Relaxed surfaces of MnFeOs3 (Cmcm)

Miller indices refer to the conventional cell with roughly a = 2.7 Å, b = 22.9 Å, c = 4.3 Å. A slab's termination, or an adsorbate's site, needn't be the most stable one. Unless it was free, the lattice is the bulk crystal's, which may come from another functional.

A (001) slab (8 Fe, 8 Mn and 24 Os atoms), relaxed in RPBE:
40
Lattice="5.4472 0 0 -1.3505 11.4421 0 0 0 20.7951" pbc="T T F"
Mn 0.002 1.489 7.153
Mn 2.726 1.489 7.153
Os 1.376 3.785 7.238
Os 4.099 3.785 7.238
Os 0.006 6.096 7.225
Os 2.729 6.096 7.225
Fe 1.368 8.382 7.242
Fe 4.092 8.382 7.242
Os 0.013 10.626 7.286
Os 2.736 10.626 7.286
Os 1.365 0.791 9.308
Os 4.088 0.791 9.308
Fe 0.007 3.044 9.322
Fe 2.731 3.044 9.322
Os 1.368 5.324 9.308
Os 4.092 5.324 9.308
Os 0.004 7.708 9.33
Os 2.728 7.708 9.33
Mn 1.372 9.955 9.334
Mn 4.096 9.955 9.334
Mn 0.001 1.487 11.461
Mn 2.725 1.487 11.461
Os 1.369 3.734 11.465
Os 4.093 3.734 11.465
Os 0.005 6.118 11.487
Os 2.729 6.118 11.487
Fe 1.366 8.398 11.473
Fe 4.09 8.398 11.473
Os 0.008 10.652 11.488
Os 2.732 10.652 11.488
Os 1.36 0.816 13.509
Os 4.084 0.816 13.509
Fe 0.005 3.06 13.553
Fe 2.728 3.06 13.553
Os 1.368 5.346 13.57
Os 4.091 5.346 13.57
Os -0.003 7.657 13.557
Os 2.721 7.657 13.557
Mn 1.371 9.953 13.643
Mn 4.094 9.953 13.643

A (001) slab with N added as an adsorbate (8 Fe, 8 Mn, 1 N and 24 Os atoms, net moment 0.9 μB), relaxed in RPBE with the first 20 atoms held:
41
Lattice="5.4472 0 0 -1.3505 11.4421 0 0 0 20.7951" pbc="T T F"
Mn 0.002 1.489 5.903
Mn 2.726 1.489 5.903
Os 1.376 3.785 5.988
Os 4.099 3.785 5.988
Os 0.006 6.096 5.975
Os 2.729 6.096 5.975
Fe 1.368 8.382 5.992
Fe 4.092 8.382 5.992
Os 0.013 10.626 6.036
Os 2.736 10.626 6.036
Os 1.365 0.791 8.058
Os 4.088 0.791 8.058
Fe 0.007 3.044 8.072
Fe 2.731 3.044 8.072
Os 1.368 5.324 8.058
Os 4.092 5.324 8.058
Os 0.004 7.708 8.08
Os 2.728 7.708 8.08
Mn 1.372 9.955 8.084
Mn 4.096 9.955 8.084
Mn -0.002 1.482 10.21
Mn 2.723 1.486 10.206
Os 1.366 3.729 10.227
Os 4.093 3.732 10.218
Os 0.005 6.118 10.241
Os 2.725 6.12 10.243
Fe 1.368 8.395 10.189
Fe 4.088 8.405 10.238
Os 0.018 10.653 10.245
Os 2.723 10.653 10.242
Os 1.365 0.831 12.259
Os 4.079 0.826 12.26
Fe 0.003 3.065 12.311
Fe 2.725 3.057 12.301
Os 1.368 5.266 12.313
Os 4.092 5.35 12.316
Mn 4.093 10.027 12.341
Os -0.064 7.665 12.35
Os 2.793 7.663 12.353
Mn 1.37 10.053 12.406
N 1.364 8.489 13.385

A (001) slab with N added as an adsorbate (8 Fe, 8 Mn, 1 N and 24 Os atoms, net moment 0.9 μB), relaxed in RPBE with the first 20 atoms held:
41
Lattice="5.4472 0 0 -1.3505 11.4421 0 0 0 20.7951" pbc="T T F"
Mn 0.002 1.489 5.903
Mn 2.726 1.489 5.903
Os 1.376 3.785 5.988
Os 4.099 3.785 5.988
Os 0.006 6.096 5.975
Os 2.729 6.096 5.975
Fe 1.368 8.382 5.992
Fe 4.092 8.382 5.992
Os 0.013 10.626 6.036
Os 2.736 10.626 6.036
Os 1.365 0.791 8.058
Os 4.088 0.791 8.058
Fe 0.007 3.044 8.072
Fe 2.731 3.044 8.072
Os 1.368 5.324 8.058
Os 4.092 5.324 8.058
Os 0.004 7.708 8.08
Os 2.728 7.708 8.08
Mn 1.372 9.955 8.084
Mn 4.096 9.955 8.084
Mn 0 1.478 10.195
Mn 2.724 1.496 10.222
Os 1.365 3.737 10.233
Os 4.091 3.741 10.235
Os 0.005 6.126 10.229
Os 2.726 6.123 10.233
Fe 1.368 8.407 10.216
Fe 4.09 8.402 10.219
Os 0.011 10.656 10.233
Os 2.731 10.657 10.234
Os 1.419 0.802 12.319
Os 4.021 0.801 12.322
Fe 2.723 3.144 12.301
Os 1.367 5.357 12.325
Os 4.09 5.37 12.323
Os 0.013 7.676 12.297
Os 2.707 7.68 12.297
Mn 4.099 9.909 12.349
Fe -0.001 3.154 12.37
Mn 1.372 9.968 12.378
N -0.005 1.591 13.372

A (001) slab with O added as an adsorbate (8 Fe, 8 Mn, 1 O and 24 Os atoms), relaxed in RPBE with the first 20 atoms held:
41
Lattice="5.4472 0 0 -1.3505 11.4421 0 0 0 20.7951" pbc="T T F"
Mn 0.002 1.489 5.903
Mn 2.726 1.489 5.903
Os 1.376 3.785 5.988
Os 4.099 3.785 5.988
Os 0.006 6.096 5.975
Os 2.729 6.096 5.975
Fe 1.368 8.382 5.992
Fe 4.092 8.382 5.992
Os 0.013 10.626 6.036
Os 2.736 10.626 6.036
Os 1.365 0.791 8.058
Os 4.088 0.791 8.058
Fe 0.007 3.044 8.072
Fe 2.731 3.044 8.072
Os 1.368 5.324 8.058
Os 4.092 5.324 8.058
Os 0.004 7.708 8.08
Os 2.728 7.708 8.08
Mn 1.372 9.955 8.084
Mn 4.096 9.955 8.084
Mn -0.003 1.475 10.223
Mn 2.729 1.476 10.223
Os 1.369 3.728 10.21
Os 4.092 3.726 10.215
Os 0.005 6.12 10.23
Os 2.73 6.115 10.233
Fe 1.362 8.404 10.232
Fe 4.095 8.403 10.233
Os 2.733 10.662 10.195
Os 0.01 10.645 10.251
Os 1.362 0.857 12.235
Os 4.087 0.875 12.31
Fe -0.002 3.059 12.29
Fe 2.731 3.065 12.291
Os 1.359 5.347 12.315
Os 4.101 5.347 12.313
Os 2.72 7.62 12.295
Os -0.001 7.665 12.303
Mn 4.095 9.947 12.433
Mn 1.372 9.951 12.435
O 2.736 10.755 13.537

A (001) slab with O added as an adsorbate (8 Fe, 8 Mn, 1 O and 24 Os atoms, net moment 0.6 μB), relaxed in RPBE with the first 20 atoms held:
41
Lattice="5.4472 0 0 -1.3505 11.4421 0 0 0 20.7951" pbc="T T F"
Mn 0.002 1.489 5.903
Mn 2.726 1.489 5.903
Os 1.376 3.785 5.988
Os 4.099 3.785 5.988
Os 0.006 6.096 5.975
Os 2.729 6.096 5.975
Fe 1.368 8.382 5.992
Fe 4.092 8.382 5.992
Os 0.013 10.626 6.036
Os 2.736 10.626 6.036
Os 1.365 0.791 8.058
Os 4.088 0.791 8.058
Fe 0.007 3.044 8.072
Fe 2.731 3.044 8.072
Os 1.368 5.324 8.058
Os 4.092 5.324 8.058
Os 0.004 7.708 8.08
Os 2.728 7.708 8.08
Mn 1.372 9.955 8.084
Mn 4.096 9.955 8.084
Mn -0.001 1.488 10.202
Mn 2.721 1.484 10.212
Os 1.37 3.731 10.215
Os 4.091 3.731 10.221
Os 0.003 6.125 10.245
Os 2.727 6.124 10.243
Fe 1.365 8.402 10.245
Fe 4.091 8.395 10.188
Os -0.003 10.652 10.236
Os 2.742 10.651 10.238
Os 1.352 0.816 12.258
Os 4.091 0.82 12.254
Fe 0.005 3.059 12.301
Fe 2.727 3.057 12.307
Os 4.091 5.278 12.31
Os 1.367 5.351 12.313
Mn 1.37 10.018 12.331
Os 0.083 7.653 12.358
Os 2.641 7.655 12.357
Mn 4.094 10.012 12.409
O 4.086 8.461 13.53

A (001) slab with O added as an adsorbate (8 Fe, 8 Mn, 1 O and 24 Os atoms), relaxed in RPBE with the first 20 atoms held:
41
Lattice="5.4472 0 0 -1.3505 11.4421 0 0 0 20.7951" pbc="T T F"
Mn 0.002 1.489 5.903
Mn 2.726 1.489 5.903
Os 1.376 3.785 5.988
Os 4.099 3.785 5.988
Os 0.006 6.096 5.975
Os 2.729 6.096 5.975
Fe 1.368 8.382 5.992
Fe 4.092 8.382 5.992
Os 0.013 10.626 6.036
Os 2.736 10.626 6.036
Os 1.365 0.791 8.058
Os 4.088 0.791 8.058
Fe 0.007 3.044 8.072
Fe 2.731 3.044 8.072
Os 1.368 5.324 8.058
Os 4.092 5.324 8.058
Os 0.004 7.708 8.08
Os 2.728 7.708 8.08
Mn 1.372 9.955 8.084
Mn 4.096 9.955 8.084
Mn 0.003 1.495 10.204
Mn 2.72 1.493 10.203
Os 1.369 3.737 10.209
Os 4.09 3.737 10.21
Os 0.005 6.114 10.223
Os 2.728 6.121 10.221
Fe 1.379 8.408 10.229
Fe 4.08 8.407 10.225
Os 0.007 10.647 10.246
Os 2.731 10.661 10.225
Os 1.359 0.829 12.245
Os 4.087 0.882 12.237
Fe 0.004 3.068 12.298
Fe 2.724 3.075 12.3
Os 1.367 5.371 12.305
Os 4.089 5.371 12.305
Os 0 7.648 12.276
Os 2.721 7.622 12.431
Mn 1.377 9.997 12.471
Mn 4.088 9.998 12.48
O 2.728 9.246 13.617
